Relaxed crystal structures

GdIr2P (P6222), relaxed in r2SCAN:
{"group": "P6_222", "cell": {"a": 5.932, "c": 7.094}, "sites": [["Gd", "3c", 0.5, 0, 0], ["Ir", "6i", 0.1302, 0.2604, 0], ["P", "3d", 0.5, 0, 0.5]]}

CoIrP (P4/nmm), relaxed in r2SCAN:
{"group": "P4/nmm", "origin": 2, "cell": {"a": 3.809, "c": 5.3}, "sites": [["Ir", "2a", 0.75, 0.25, 0], ["Co", "2b", 0.75, 0.25, 0.5], ["P", "2c", 0.25, 0.25, 0.2696]]}

Ir6P (P4/mmm), relaxed in PBE:
{"group": "P4/mmm", "cell": {"a": 3.91, "c": 6.687}, "sites": [["Ir", "1a", 0, 0, 0], ["Ir", "1c", 0.5, 0.5, 0], ["Ir", "4i", 0, 0.5, 0.2898], ["P", "1b", 0, 0, 0.5]]}

Gd2Ir6B (Fm-3m), relaxed in r2SCAN:
{"group": "Fm-3m", "cell": {"a": 8.238}, "sites": [["Gd", "8c", 0.25, 0.25, 0.25], ["Ir", "24e", 0.2585, 0, 0], ["B", "4a", 0, 0, 0]]}

GdTaIr6 (Fm-3m), relaxed in PBE:
{"group": "Fm-3m", "cell": {"a": 7.977}, "sites": [["Gd", "4a", 0, 0, 0], ["Ta", "4b", 0.5, 0.5, 0.5], ["Ir", "24d", 0, 0.25, 0.25]]}

Gd2Ir6C (Fm-3m), relaxed in r2SCAN:
{"group": "Fm-3m", "cell": {"a": 8.212}, "sites": [["Gd", "8c", 0.25, 0.25, 0.25], ["Ir", "24e", 0.2555, 0, 0], ["C", "4a", 0, 0, 0]]}

Co5Ir3P4 (P-4m2), relaxed in r2SCAN:
{"group": "P-4m2", "cell": {"a": 3.746, "c": 10.585}, "sites": [["Co", "1a", 0, 0, 0], ["Co", "1b", 0.5, 0.5, 0], ["Ir", "2e", 0, 0, 0.2469], ["Co", "2f", 0.5, 0.5, 0.2435], ["Co", "1d", 0, 0, 0.5], ["Ir", "1c", 0.5, 0.5, 0.5], ["P", "2g", 0, 0.5, 0.1169], ["P", "2g", 0, 0.5, 0.6272]]}

Co5Ir3P4 (P-42m), relaxed in PBE:
{"group": "P-42m", "cell": {"a": 5.362, "c": 5.315}, "sites": [["Co", "1a", 0, 0, 0], ["Ir", "1d", 0.5, 0.5, 0], ["Ir", "2e", 0.5, 0, 0], ["Co", "1b", 0.5, 0.5, 0.5], ["Co", "1c", 0, 0, 0.5], ["Co", "2f", 0.5, 0, 0.5], ["P", "4n", 0.2453, 0.2453, 0.2662]]}

Co5Ir3P4 (P-43m), relaxed in PBE:
{"group": "P-43m", "cell": {"a": 5.339}, "sites": [["Co", "1a", 0, 0, 0], ["Ir", "3c", 0, 0.5, 0.5], ["Co", "1b", 0.5, 0.5, 0.5], ["Co", "3d", 0.5, 0, 0], ["P", "4e", 0.2436, 0.2436, 0.2436]]}

Co5Ir3P4 (P-42m), relaxed in r2SCAN:
{"group": "P-42m", "cell": {"a": 5.288, "c": 5.344}, "sites": [["Ir", "1a", 0, 0, 0], ["Ir", "1c", 0, 0, 0.5], ["Ir", "1d", 0.5, 0.5, 0], ["Co", "1b", 0.5, 0.5, 0.5], ["Co", "2e", 0.5, 0, 0], ["Co", "2f", 0.5, 0, 0.5], ["P", "4n", 0.255, 0.255, 0.257]]}
